Relaxed structures from a DFT study of these cases:
- W(CO)6 adsorbed on a full inhibitor layer of aniline (bound by aniline + OH* → C6H6N* + H2O; 4.5 per nm²) on amorphous Al2O3 with 7.2 OH per nm²
- the reaction [C6H6N]* + W(CO)6 → [C6H6N]W(CO)5* + CO at a full inhibitor layer of aniline (bound by aniline + OH* → C6H6N* + H2O; 4.5 per nm²) on amorphous Al2O3 with 7.2 OH per nm²
- the reaction W(CO)6 → W(CO)5* + CO at a full inhibitor layer of aniline (bound by aniline + OH* → C6H6N* + H2O; 4.5 per nm²) on amorphous Al2O3 with 7.2 OH per nm²
- W(CO)6 adsorbed on a full inhibitor layer of aniline (bound by aniline + OH* → C6H6N* + H2O; 4.5 per nm²), less one molecule per cell, on amorphous Al2O3 with 7.2 OH per nm²
- the reaction [C6H6N]* + W(CO)6 → [C6H6N]W(CO)5* + CO at a full inhibitor layer of aniline (bound by aniline + OH* → C6H6N* + H2O; 4.5 per nm²), less one molecule per cell, on amorphous Al2O3 with 7.2 OH per nm²
- the reaction W(CO)6 → W(CO)5* + CO at a full inhibitor layer of aniline (bound by aniline + OH* → C6H6N* + H2O; 4.5 per nm²), less one molecule per cell, on amorphous Al2O3 with 7.2 OH per nm²

They can include metastable forms and reference structures, such as a clean host or a free molecule. Learned potentials proposed many of the starting structures, and made any amorphous part.

A slab (Al36C36H39N5O62W), relaxed in r2SCAN+rVV10 with the first 52 atoms held:
179
Lattice="10.3634 0 0 -0.0736 10.699 0 0 0 32.5" pbc="T T F"
H 0.559 4.656 6
H 9.607 0.713 6.199
H 5.632 10.403 6.731
O 0.467 5.129 6.829
O 9.748 10.666 6.761
H 9.216 6.821 7.071
O 5.081 10.394 7.52
H 5.85 3.325 7.611
H 1.074 0.032 7.696
O 8.667 6.339 7.703
O 9.895 2.857 7.856
O 7.309 9.059 7.923
O 7.394 1.112 8.008
O 5.21 2.731 8.013
O 2.407 3.369 8.13
Al 9.449 4.684 8.081
Al 1.776 5.05 8.104
O 2.843 6.349 8.106
Al 8.641 10.293 8.097
O 1.708 0.529 8.281
Al 1.059 2.227 8.485
Al 5.694 1.061 8.626
O 7.882 4.029 8.639
O 9.609 8.793 8.656
Al 8.473 2.212 8.85
Al 5.698 9.097 8.78
Al 8.071 7.672 8.858
O 3.776 9.044 9.201
Al 3.864 3.176 9.336
O 0.419 4.942 9.326
O 9.387 0.712 9.424
Al 3.141 7.388 9.432
O 4.031 1.361 9.509
O 6.329 7.542 9.528
Al 2.936 10.63 9.5
O 5.972 10.427 9.972
Al 6.879 4.149 10.114
O 0.801 2.328 10.245
O 5.134 4.168 10.174
Al 10.305 8.272 10.16
O 1.593 7.613 10.329
O 9.011 7.104 10.36
O 7.605 2.534 10.503
O 2.728 4.054 10.619
Al 0.226 0.58 10.739
O 4.096 6.629 10.674
Al 0.954 4.024 10.781
O 1.936 10.629 10.955
O 7.274 5.504 11.122
Al 5.875 6.843 11.183
O 9.971 9.604 11.252
Al 4.009 4.947 11.604
Al 5.866 10.112 11.639
Al 8.893 5.932 11.708
O 10.071 4.555 11.952
Al 7.998 1.808 12.089
Al 1.997 7.284 12.082
O 9.718 1.305 12.214
O 6.37 8.464 12.22
O 4.382 10.567 12.508
O 6.871 0.533 12.59
O 2.491 5.66 12.567
O 5.245 5.955 12.61
O 0.29 7.431 12.666
Al 2.547 10.401 12.68
O 4.462 3.588 12.799
Al 10.1 9.128 12.902
O 7.569 3.113 13.147
O 2.752 8.548 13.061
O 2.319 1.419 13.342
O 8.639 5.931 13.511
O 0.88 10.24 13.526
Al 0.366 1.22 13.731
Al 3.515 2.538 13.833
Al 5.989 3.378 13.757
Al 9.739 4.353 13.821
Al 7.1 8.57 13.912
Al 5.42 0.246 14.026
O 8.848 8.586 13.981
O 0.255 2.89 14.339
Al 2.284 5.406 14.299
Al 5.166 6.183 14.306
O 5.097 1.923 14.502
O 0.585 5.521 14.545
Al 9.973 7.041 14.47
O 2.621 3.736 14.822
O 6.512 7.179 14.785
H 1.675 3.364 14.9
O 6.032 4.735 14.911
O 3.523 6.579 14.859
Al 2.89 8.335 14.939
O 4.029 9.89 14.914
O 6.696 10.066 14.853
O 9.441 0.873 15.022
Al 7.655 5.605 15.086
O 1.035 8.055 15.159
O 8.661 4.133 15.301
Al 9.354 2.565 15.814
Al 8.117 0.063 15.86
H 4.154 9.865 15.882
N 8.867 6.729 16.071
H 0.97 8.104 16.124
H 1.885 1.204 16.16
H 6.829 2.184 16.156
H 8.451 7.643 16.296
N 7.621 1.761 16.637
N 2.982 8.572 16.844
H 4.661 6.452 16.977
H 1.044 6.394 17.09
N 8.58 9.537 17.098
C 2.072 1.482 17.197
H 2.47 9.394 17.16
H 9.582 9.421 17.203
H 3.938 0.427 17.287
N 0.038 2.832 17.287
C 9.274 6.198 17.351
H 5.996 9.933 17.633
C 3.219 1.025 17.834
H 5.582 3.092 17.756
C 0.236 6.149 17.768
C 1.159 2.316 17.877
H 9.938 3.461 17.936
H 7.234 5.838 17.92
C 4.223 6.75 17.92
C 7.415 2.004 18.035
C 3.34 7.839 17.967
C 8.275 5.785 18.232
C 7.93 9.255 18.305
C 6.312 2.728 18.476
C 6.571 9.544 18.471
H 9.194 0.97 18.649
C 8.331 1.529 18.977
H 5.275 5.242 18.994
C 0.548 5.763 19.067
C 4.577 6.065 19.072
C 3.493 1.332 19.159
C 1.461 2.624 19.222
C 2.837 8.196 19.232
H 9.654 8.405 19.259
H 2.163 9.042 19.292
H 1.585 5.729 19.373
C 8.62 8.705 19.389
C 8.582 5.396 19.526
H 4.395 0.974 19.633
C 5.957 9.373 19.702
C 2.602 2.154 19.84
C 6.106 2.938 19.836
H 0.76 3.235 19.775
H 4.909 9.61 19.808
O 0.481 10.483 19.884
C 9.904 5.407 19.955
H 5.219 3.466 20.161
H 7.787 5.103 20.199
C 8.122 1.748 20.327
C 4.074 6.432 20.315
C 3.202 7.513 20.38
C 8 8.53 20.615
C 7.005 2.446 20.771
C 6.667 8.88 20.79
H 2.801 2.429 20.871
H 8.834 1.353 21.041
H 10.15 5.118 20.971
C 0.584 10.525 21.02
H 4.37 5.9 21.212
H 2.799 7.829 21.335
H 8.564 8.096 21.435
H 6.178 8.753 21.747
H 6.835 2.597 21.831
O 3.987 10.625 22.457
C 2.866 10.618 22.677
O 0.813 3.102 22.812
C 0.869 1.963 22.902
W 0.848 10.621 23.042
O 0.729 7.437 23.221
C 0.795 8.577 23.156
C 9.188 10.632 23.382
O 8.065 10.646 23.587
C 1.284 0.045 25.056
O 1.504 0.115 26.175

A slab (Al36C36H39N5O62W), relaxed in r2SCAN+rVV10 with the first 52 atoms held:
179
Lattice="10.3634 0 0 -0.0736 10.699 0 0 0 32.5" pbc="T T F"
H 0.559 4.656 6
H 9.607 0.713 6.199
H 5.632 10.403 6.731
O 0.467 5.129 6.829
O 9.748 10.666 6.761
H 9.216 6.821 7.071
O 5.081 10.394 7.52
H 5.85 3.325 7.611
H 1.074 0.032 7.696
O 8.667 6.339 7.703
O 9.895 2.857 7.856
O 7.309 9.059 7.923
O 7.394 1.112 8.008
O 5.21 2.731 8.013
O 2.407 3.369 8.13
Al 9.449 4.684 8.081
Al 1.776 5.05 8.104
O 2.843 6.349 8.106
Al 8.641 10.293 8.097
O 1.708 0.529 8.281
Al 1.059 2.227 8.485
Al 5.694 1.061 8.626
O 7.882 4.029 8.639
O 9.609 8.793 8.656
Al 8.473 2.212 8.85
Al 5.698 9.097 8.78
Al 8.071 7.672 8.858
O 3.776 9.044 9.201
Al 3.864 3.176 9.336
O 0.419 4.942 9.326
O 9.387 0.712 9.424
Al 3.141 7.388 9.432
O 4.031 1.361 9.509
O 6.329 7.542 9.528
Al 2.936 10.63 9.5
O 5.972 10.427 9.972
Al 6.879 4.149 10.114
O 0.801 2.328 10.245
O 5.134 4.168 10.174
Al 10.305 8.272 10.16
O 1.593 7.613 10.329
O 9.011 7.104 10.36
O 7.605 2.534 10.503
O 2.728 4.054 10.619
Al 0.226 0.58 10.739
O 4.096 6.629 10.674
Al 0.954 4.024 10.781
O 1.936 10.629 10.955
O 7.274 5.504 11.122
Al 5.875 6.843 11.183
O 9.971 9.604 11.252
Al 4.009 4.947 11.604
Al 5.866 10.111 11.639
Al 8.895 5.932 11.711
O 10.071 4.551 11.955
Al 7.997 1.806 12.09
Al 1.994 7.285 12.082
O 9.721 1.314 12.207
O 6.367 8.46 12.216
O 4.379 10.56 12.506
O 6.87 0.531 12.593
O 2.492 5.663 12.566
O 5.243 5.956 12.613
O 0.285 7.427 12.663
Al 2.541 10.399 12.683
O 4.47 3.584 12.785
Al 10.097 9.125 12.903
O 7.571 3.113 13.148
O 2.744 8.547 13.067
O 2.313 1.422 13.327
O 8.634 5.925 13.515
O 0.872 10.242 13.531
Al 0.358 1.224 13.726
Al 3.512 2.541 13.811
Al 5.989 3.376 13.752
Al 9.736 4.347 13.825
Al 7.093 8.555 13.904
Al 5.407 0.239 14.027
O 8.84 8.577 13.973
Al 2.281 5.41 14.298
Al 5.16 6.179 14.311
O 0.265 2.891 14.362
O 5.088 1.92 14.494
O 0.581 5.518 14.538
Al 9.966 7.035 14.472
H 1.652 3.364 14.846
O 2.613 3.736 14.796
O 6.509 7.171 14.792
O 6.027 4.729 14.911
O 3.518 6.582 14.867
Al 2.878 8.34 14.948
O 3.999 9.909 14.916
O 6.675 10.04 14.851
O 9.392 0.891 14.97
Al 7.651 5.602 15.093
O 1.025 8.046 15.159
O 8.658 4.126 15.305
Al 8.1 0.057 15.827
Al 9.319 2.548 15.817
H 4.105 9.912 15.888
H 2.031 1.51 16.073
H 6.779 2.15 16.082
N 8.87 6.718 16.082
H 0.944 8.121 16.122
H 8.478 7.636 16.321
N 7.552 1.736 16.599
N 2.962 8.597 16.848
H 1.048 6.284 17.033
N 8.737 9.589 17.03
H 4.585 6.452 17.057
H 2.484 9.449 17.141
H 9.749 9.653 17.083
H 4.059 0.661 17.179
C 2.075 1.474 17.158
N 10.308 2.651 17.346
C 9.284 6.138 17.34
H 5.433 3.03 17.608
H 6.157 9.274 17.581
C 0.253 6.002 17.711
C 3.209 0.967 17.781
C 1.019 2.02 17.916
C 7.247 1.934 17.986
H 7.243 5.836 17.951
C 4.099 6.744 17.978
C 3.237 7.852 17.986
H 9.789 3.141 18.068
C 8.29 5.712 18.222
C 8.205 9.19 18.256
C 6.102 2.633 18.368
C 6.819 9.092 18.427
H 8.985 0.897 18.702
C 8.089 1.43 18.979
C 0.587 5.478 18.954
H 5.082 5.223 19.102
C 4.382 6.048 19.144
C 3.309 0.89 19.164
H 1.631 5.376 19.223
C 2.675 8.216 19.226
H 10.111 8.957 19.227
C 1.134 1.926 19.321
C 9.033 8.907 19.35
H 2.022 9.082 19.268
C 8.618 5.18 19.459
H 4.197 0.484 19.629
C 5.788 2.785 19.715
C 6.282 8.776 19.665
C 9.955 5.073 19.831
H 5.207 8.723 19.778
C 2.246 1.366 19.926
H 0.325 2.313 19.929
H 4.87 3.289 19.991
H 7.828 4.843 20.118
C 7.77 1.584 20.318
C 3.817 6.418 20.36
C 2.962 7.516 20.387
C 8.489 8.577 20.58
C 6.615 2.258 20.697
H 10.222 4.655 20.795
C 7.109 8.52 20.752
H 2.285 1.309 21.009
H 8.424 1.147 21.063
H 4.055 5.875 21.266
H 2.509 7.833 21.319
H 9.155 8.37 21.41
H 6.351 2.355 21.744
H 6.68 8.271 21.715
O 6.52 5.305 22.294
O 10.217 2.454 22.621
O 0.468 6.919 22.879
C 7.406 5.128 22.993
C 9.732 3.301 23.216
C 10.136 6.164 23.382
W 8.924 4.814 24.335
C 7.732 3.459 25.302
C 8.164 6.331 25.483
C 0.02 4.516 25.739
O 7.068 2.701 25.842
O 7.748 7.179 26.126
O 0.826 4.351 26.532

A slab (Al36C30H34N4O63W), relaxed in r2SCAN+rVV10 with the first 52 atoms held:
168
Lattice="10.3634 0 0 -0.0736 10.699 0 0 0 35" pbc="T T F"
H 0.559 4.656 6
H 9.607 0.713 6.199
H 5.632 10.403 6.731
O 0.467 5.129 6.829
O 9.748 10.666 6.761
H 9.216 6.821 7.071
O 5.081 10.394 7.52
H 5.85 3.325 7.611
H 1.074 0.032 7.696
O 8.667 6.339 7.703
O 9.895 2.857 7.856
O 7.309 9.059 7.923
O 7.394 1.112 8.008
O 5.21 2.731 8.013
O 2.407 3.369 8.13
Al 9.449 4.684 8.081
Al 1.776 5.05 8.104
O 2.843 6.349 8.106
Al 8.641 10.293 8.097
O 1.708 0.529 8.281
Al 1.059 2.227 8.485
Al 5.694 1.061 8.626
O 7.882 4.029 8.639
O 9.609 8.793 8.656
Al 8.473 2.212 8.85
Al 5.698 9.097 8.78
Al 8.071 7.672 8.858
O 3.776 9.044 9.201
Al 3.864 3.176 9.336
O 0.419 4.942 9.326
O 9.387 0.712 9.424
Al 3.141 7.388 9.432
O 4.031 1.361 9.509
O 6.329 7.542 9.528
Al 2.936 10.63 9.5
O 5.972 10.427 9.972
Al 6.879 4.149 10.114
O 0.801 2.328 10.245
O 5.134 4.168 10.174
Al 10.305 8.272 10.16
O 1.593 7.613 10.329
O 9.011 7.104 10.36
O 7.605 2.534 10.503
O 2.728 4.054 10.619
Al 0.226 0.58 10.739
O 4.096 6.629 10.674
Al 0.954 4.024 10.781
O 1.936 10.629 10.955
O 7.274 5.504 11.122
Al 5.875 6.843 11.183
O 9.971 9.604 11.252
Al 4.009 4.947 11.604
Al 5.861 10.108 11.637
Al 8.899 5.92 11.709
O 10.066 4.532 11.957
Al 8.001 1.804 12.09
Al 1.998 7.285 12.078
O 9.722 1.308 12.217
O 6.357 8.456 12.215
O 4.372 10.56 12.5
O 6.859 0.54 12.586
O 2.491 5.664 12.563
O 5.244 5.96 12.617
O 0.283 7.416 12.647
Al 2.536 10.406 12.681
O 4.479 3.584 12.778
Al 10.104 9.121 12.898
O 2.729 8.555 13.069
O 7.598 3.111 13.165
O 2.308 1.424 13.336
O 8.624 5.897 13.511
O 0.873 10.236 13.542
Al 6.001 3.386 13.744
Al 0.337 1.206 13.755
Al 3.516 2.542 13.804
Al 9.704 4.315 13.841
Al 7.094 8.537 13.899
O 8.834 8.571 13.934
Al 5.414 0.237 14.011
Al 2.264 5.423 14.296
Al 5.16 6.184 14.318
O 0.228 2.862 14.418
Al 9.952 7.014 14.427
O 5.096 1.921 14.479
O 0.561 5.492 14.523
O 2.616 3.745 14.784
O 6.518 7.162 14.812
O 6.67 10.023 14.831
H 1.671 3.368 14.874
O 6.036 4.733 14.906
O 3.515 6.592 14.857
O 4.033 9.887 14.917
O 9.375 0.841 14.997
Al 2.849 8.353 14.951
Al 7.664 5.619 15.119
O 0.994 7.989 15.154
O 8.646 4.132 15.357
Al 8.078 0.006 15.844
Al 9.276 2.517 15.843
H 6.77 2.085 15.905
O 8.894 6.72 15.926
H 4.225 9.884 15.87
H 1.883 1.54 16.009
H 0.889 8.079 16.111
H 8.637 7.557 16.359
N 7.48 1.704 16.528
N 2.924 8.633 16.824
H 4.1 0.998 16.911
H 3.05 5.935 17.019
N 8.606 9.446 17.035
C 2.04 1.558 17.083
H 6.012 8.794 17.121
H 2.781 9.603 17.1
H 5.914 3.763 17.153
H 9.579 9.601 17.287
N 10.159 2.442 17.447
C 3.285 1.217 17.596
C 7.069 2.087 17.846
C 0.992 1.979 17.928
C 2.673 6.437 17.899
C 2.566 7.841 17.91
C 6.258 3.212 18.023
C 6.56 8.558 18.028
C 7.929 8.847 18.112
H 9.587 2.777 18.215
H 8.124 0.507 18.854
C 3.525 1.193 18.963
C 7.491 1.376 18.969
H 2.477 4.607 18.988
C 2.377 5.687 19.029
H 4.839 7.748 19.008
C 5.898 7.957 19.092
C 2.117 8.447 19.1
H 2.032 9.53 19.137
H 4.498 0.921 19.349
C 1.246 1.919 19.317
C 5.869 3.611 19.295
C 8.613 8.503 19.284
H 5.233 4.483 19.408
H 9.677 8.707 19.359
C 2.478 1.533 19.817
O 9.23 4.596 19.818
H 0.447 2.198 19.999
C 7.082 1.769 20.237
C 1.975 6.307 20.207
C 1.844 7.693 20.229
C 6.582 7.626 20.257
C 7.942 7.903 20.341
C 6.274 2.888 20.41
H 2.631 1.508 20.89
C 9.346 4.528 20.95
H 7.385 1.173 21.088
H 1.778 5.722 21.095
H 6.059 7.163 21.084
H 1.531 8.197 21.136
H 8.494 7.658 21.241
H 5.941 3.179 21.399
O 2.203 3.462 22.747
C 1.119 3.816 22.833
W 9.537 4.432 23.002
C 8.988 2.462 23.078
C 7.583 5.03 23.142
C 10.162 6.378 23.092
O 8.715 1.358 23.194
O 6.493 5.364 23.218
O 0.156 7.459 23.197
C 9.67 4.379 25.04
O 9.74 4.355 26.18

A slab (Al36C30H34N4O63W), relaxed in r2SCAN+rVV10 with the first 52 atoms held:
168
Lattice="10.3634 0 0 -0.0736 10.699 0 0 0 35" pbc="T T F"
H 0.559 4.656 6
H 9.607 0.713 6.199
H 5.632 10.403 6.731
O 0.467 5.129 6.829
O 9.748 10.666 6.761
H 9.216 6.821 7.071
O 5.081 10.394 7.52
H 5.85 3.325 7.611
H 1.074 0.032 7.696
O 8.667 6.339 7.703
O 9.895 2.857 7.856
O 7.309 9.059 7.923
O 7.394 1.112 8.008
O 5.21 2.731 8.013
O 2.407 3.369 8.13
Al 9.449 4.684 8.081
Al 1.776 5.05 8.104
O 2.843 6.349 8.106
Al 8.641 10.293 8.097
O 1.708 0.529 8.281
Al 1.059 2.227 8.485
Al 5.694 1.061 8.626
O 7.882 4.029 8.639
O 9.609 8.793 8.656
Al 8.473 2.212 8.85
Al 5.698 9.097 8.78
Al 8.071 7.672 8.858
O 3.776 9.044 9.201
Al 3.864 3.176 9.336
O 0.419 4.942 9.326
O 9.387 0.712 9.424
Al 3.141 7.388 9.432
O 4.031 1.361 9.509
O 6.329 7.542 9.528
Al 2.936 10.63 9.5
O 5.972 10.427 9.972
Al 6.879 4.149 10.114
O 0.801 2.328 10.245
O 5.134 4.168 10.174
Al 10.305 8.272 10.16
O 1.593 7.613 10.329
O 9.011 7.104 10.36
O 7.605 2.534 10.503
O 2.728 4.054 10.619
Al 0.226 0.58 10.739
O 4.096 6.629 10.674
Al 0.954 4.024 10.781
O 1.936 10.629 10.955
O 7.274 5.504 11.122
Al 5.875 6.843 11.183
O 9.971 9.604 11.252
Al 4.009 4.947 11.604
Al 5.86 10.111 11.64
Al 8.897 5.92 11.705
O 10.065 4.535 11.953
Al 8.002 1.804 12.089
Al 2.003 7.285 12.08
O 9.722 1.3 12.226
O 6.359 8.46 12.221
O 4.373 10.566 12.512
O 6.86 0.543 12.583
O 2.486 5.658 12.561
O 5.25 5.954 12.609
O 0.292 7.426 12.655
Al 2.537 10.404 12.68
O 4.473 3.584 12.785
Al 10.103 9.127 12.897
O 2.739 8.556 13.068
O 7.597 3.109 13.165
O 2.311 1.417 13.352
O 8.631 5.909 13.505
O 0.878 10.232 13.541
Al 6 3.386 13.744
Al 0.346 1.202 13.763
Al 3.517 2.539 13.815
Al 9.71 4.326 13.835
Al 7.1 8.551 13.908
O 8.843 8.581 13.945
Al 5.417 0.237 14.024
Al 2.269 5.415 14.298
Al 5.172 6.186 14.307
O 0.221 2.866 14.398
Al 9.966 7.024 14.427
O 5.098 1.922 14.487
O 0.567 5.498 14.525
O 2.62 3.738 14.803
O 3.526 6.582 14.824
O 6.525 7.168 14.81
O 6.689 10.043 14.833
H 1.68 3.364 14.903
O 6.042 4.738 14.9
Al 2.879 8.337 14.947
O 4.066 9.862 14.941
O 9.419 0.833 15.048
Al 7.669 5.628 15.11
O 1.018 7.993 15.173
O 8.651 4.148 15.346
Al 9.291 2.539 15.831
Al 8.089 0.017 15.868
H 6.77 2.081 15.882
O 8.898 6.736 15.921
H 4.324 9.765 15.876
H 1.872 1.424 16.132
H 0.938 7.99 16.139
H 8.595 7.576 16.319
N 7.489 1.731 16.512
N 3.03 8.512 16.83
H 3.603 5.87 16.993
H 5.695 3.626 17.084
N 8.464 9.425 17.084
H 4.003 0.777 17.154
C 2 1.527 17.206
H 2.79 9.446 17.158
N 10.192 2.619 17.423
H 9.438 9.355 17.36
H 5.953 10.139 17.675
C 3.198 1.133 17.791
C 7.102 2.173 17.815
C 2.943 6.239 17.765
C 2.615 7.607 17.804
C 0.973 2.108 17.977
C 6.175 3.207 17.963
C 7.627 8.835 18.049
H 9.645 3.081 18.141
C 6.312 9.278 18.233
H 2.735 4.309 18.658
C 2.475 5.36 18.731
H 9.093 7.398 18.704
H 8.411 0.824 18.839
C 8.077 7.76 18.831
C 1.846 8.049 18.897
C 7.697 1.627 18.952
H 1.623 9.109 18.975
C 3.406 1.229 19.162
C 5.865 3.7 19.224
C 5.476 8.67 19.16
H 5.148 4.507 19.317
H 4.467 9.04 19.29
C 1.192 2.177 19.371
H 4.351 0.938 19.602
O 9.962 10.11 19.745
C 1.695 5.808 19.791
C 7.233 7.152 19.751
C 2.373 1.743 19.946
C 1.403 7.166 19.871
C 5.927 7.599 19.922
H 0.408 2.601 19.993
C 7.387 2.13 20.208
H 7.6 6.309 20.325
C 6.476 3.171 20.354
H 1.337 5.117 20.544
H 5.266 7.123 20.635
H 0.817 7.544 20.703
C 9.764 9.968 20.861
H 2.504 1.828 21.02
H 7.866 1.703 21.081
H 6.241 3.559 21.338
O 6.313 10.193 22.41
O 9.059 6.62 22.623
C 7.433 10.047 22.575
C 9.187 7.753 22.702
W 9.451 9.78 22.867
C 9.837 1.096 23.027
O 10.032 2.22 23.103
C 1.097 9.467 23.11
O 2.218 9.279 23.231
C 9.169 9.673 24.896
O 9.018 9.625 26.027

A slab (Al36C30H34N4O63W), relaxed in r2SCAN+rVV10 with the first 52 atoms held:
168
Lattice="10.3634 0 0 -0.0736 10.699 0 0 0 35" pbc="T T F"
H 0.559 4.656 6
H 9.607 0.713 6.199
H 5.632 10.403 6.731
O 0.467 5.129 6.829
O 9.748 10.666 6.761
H 9.216 6.821 7.071
O 5.081 10.394 7.52
H 5.85 3.325 7.611
H 1.074 0.032 7.696
O 8.667 6.339 7.703
O 9.895 2.857 7.856
O 7.309 9.059 7.923
O 7.394 1.112 8.008
O 5.21 2.731 8.013
O 2.407 3.369 8.13
Al 9.449 4.684 8.081
Al 1.776 5.05 8.104
O 2.843 6.349 8.106
Al 8.641 10.293 8.097
O 1.708 0.529 8.281
Al 1.059 2.227 8.485
Al 5.694 1.061 8.626
O 7.882 4.029 8.639
O 9.609 8.793 8.656
Al 8.473 2.212 8.85
Al 5.698 9.097 8.78
Al 8.071 7.672 8.858
O 3.776 9.044 9.201
Al 3.864 3.176 9.336
O 0.419 4.942 9.326
O 9.387 0.712 9.424
Al 3.141 7.388 9.432
O 4.031 1.361 9.509
O 6.329 7.542 9.528
Al 2.936 10.63 9.5
O 5.972 10.427 9.972
Al 6.879 4.149 10.114
O 0.801 2.328 10.245
O 5.134 4.168 10.174
Al 10.305 8.272 10.16
O 1.593 7.613 10.329
O 9.011 7.104 10.36
O 7.605 2.534 10.503
O 2.728 4.054 10.619
Al 0.226 0.58 10.739
O 4.096 6.629 10.674
Al 0.954 4.024 10.781
O 1.936 10.629 10.955
O 7.274 5.504 11.122
Al 5.875 6.843 11.183
O 9.971 9.604 11.252
Al 4.009 4.947 11.604
Al 5.862 10.108 11.637
Al 8.899 5.92 11.708
O 10.066 4.532 11.957
Al 8.001 1.805 12.09
Al 1.999 7.286 12.078
O 9.722 1.308 12.218
O 6.358 8.457 12.215
O 4.373 10.561 12.501
O 6.86 0.54 12.586
O 2.492 5.664 12.564
O 5.244 5.96 12.617
O 0.284 7.417 12.647
Al 2.537 10.406 12.681
O 4.479 3.584 12.779
Al 10.105 9.122 12.898
O 2.73 8.556 13.069
O 7.599 3.111 13.165
O 2.31 1.424 13.337
O 8.624 5.899 13.511
O 0.874 10.236 13.541
Al 6.002 3.386 13.745
Al 0.339 1.207 13.754
Al 3.517 2.543 13.805
Al 9.705 4.316 13.841
Al 7.095 8.538 13.899
O 8.836 8.572 13.934
Al 5.416 0.238 14.011
Al 2.265 5.423 14.296
Al 5.16 6.184 14.318
O 0.229 2.864 14.415
Al 9.953 7.015 14.427
O 5.097 1.921 14.48
O 0.562 5.493 14.523
O 2.617 3.746 14.786
O 6.518 7.163 14.811
O 6.673 10.024 14.832
H 1.673 3.369 14.876
O 6.037 4.734 14.906
O 3.516 6.592 14.856
O 4.037 9.885 14.918
O 9.38 0.842 14.999
Al 2.85 8.353 14.951
Al 7.665 5.621 15.12
O 0.995 7.989 15.154
O 8.647 4.134 15.357
Al 8.082 0.006 15.844
Al 9.28 2.52 15.842
H 6.773 2.085 15.909
O 8.894 6.722 15.926
H 4.231 9.878 15.87
H 1.885 1.531 16.012
H 0.89 8.078 16.112
H 8.64 7.561 16.358
N 7.485 1.705 16.53
N 2.926 8.633 16.825
H 4.1 0.985 16.917
H 3.057 5.935 17.018
N 8.61 9.443 17.032
C 2.043 1.558 17.085
H 6.022 8.775 17.107
H 2.783 9.603 17.1
H 5.909 3.755 17.164
H 9.583 9.599 17.286
N 10.167 2.457 17.445
C 3.287 1.216 17.601
C 7.08 2.088 17.849
C 0.999 1.993 17.928
C 2.678 6.437 17.899
C 2.569 7.84 17.91
C 6.263 3.207 18.031
C 6.561 8.564 18.026
C 7.928 8.861 18.116
H 9.599 2.804 18.21
H 8.156 0.517 18.849
C 3.529 1.204 18.968
C 7.517 1.381 18.969
H 2.484 4.605 18.986
C 2.382 5.686 19.028
H 4.833 7.771 19.008
C 5.891 7.987 19.098
C 2.118 8.444 19.1
H 2.033 9.527 19.138
C 1.255 1.948 19.317
C 5.882 3.605 19.307
C 8.602 8.547 19.302
H 4.501 0.931 19.355
H 5.242 4.472 19.424
H 9.665 8.756 19.382
C 2.485 1.56 19.82
O 9.217 4.626 19.834
H 0.459 2.241 19.997
C 7.116 1.772 20.24
C 1.978 6.304 20.206
C 1.846 7.689 20.228
C 6.564 7.688 20.277
C 6.302 2.885 20.419
C 7.923 7.971 20.367
H 2.64 1.547 20.893
C 9.307 4.579 20.97
H 7.432 1.179 21.089
H 1.78 5.717 21.094
H 6.034 7.246 21.11
H 1.533 8.193 21.135
H 8.466 7.751 21.279
H 5.977 3.176 21.411
O 2.101 3.451 22.794
C 1.029 3.842 22.876
W 9.467 4.52 23.027
C 7.525 5.162 23.14
C 10.137 6.451 23.089
C 8.848 2.574 23.154
O 6.438 5.511 23.2
O 0.153 7.525 23.185
O 8.528 1.486 23.304
C 9.603 4.51 25.065
O 9.675 4.511 26.206
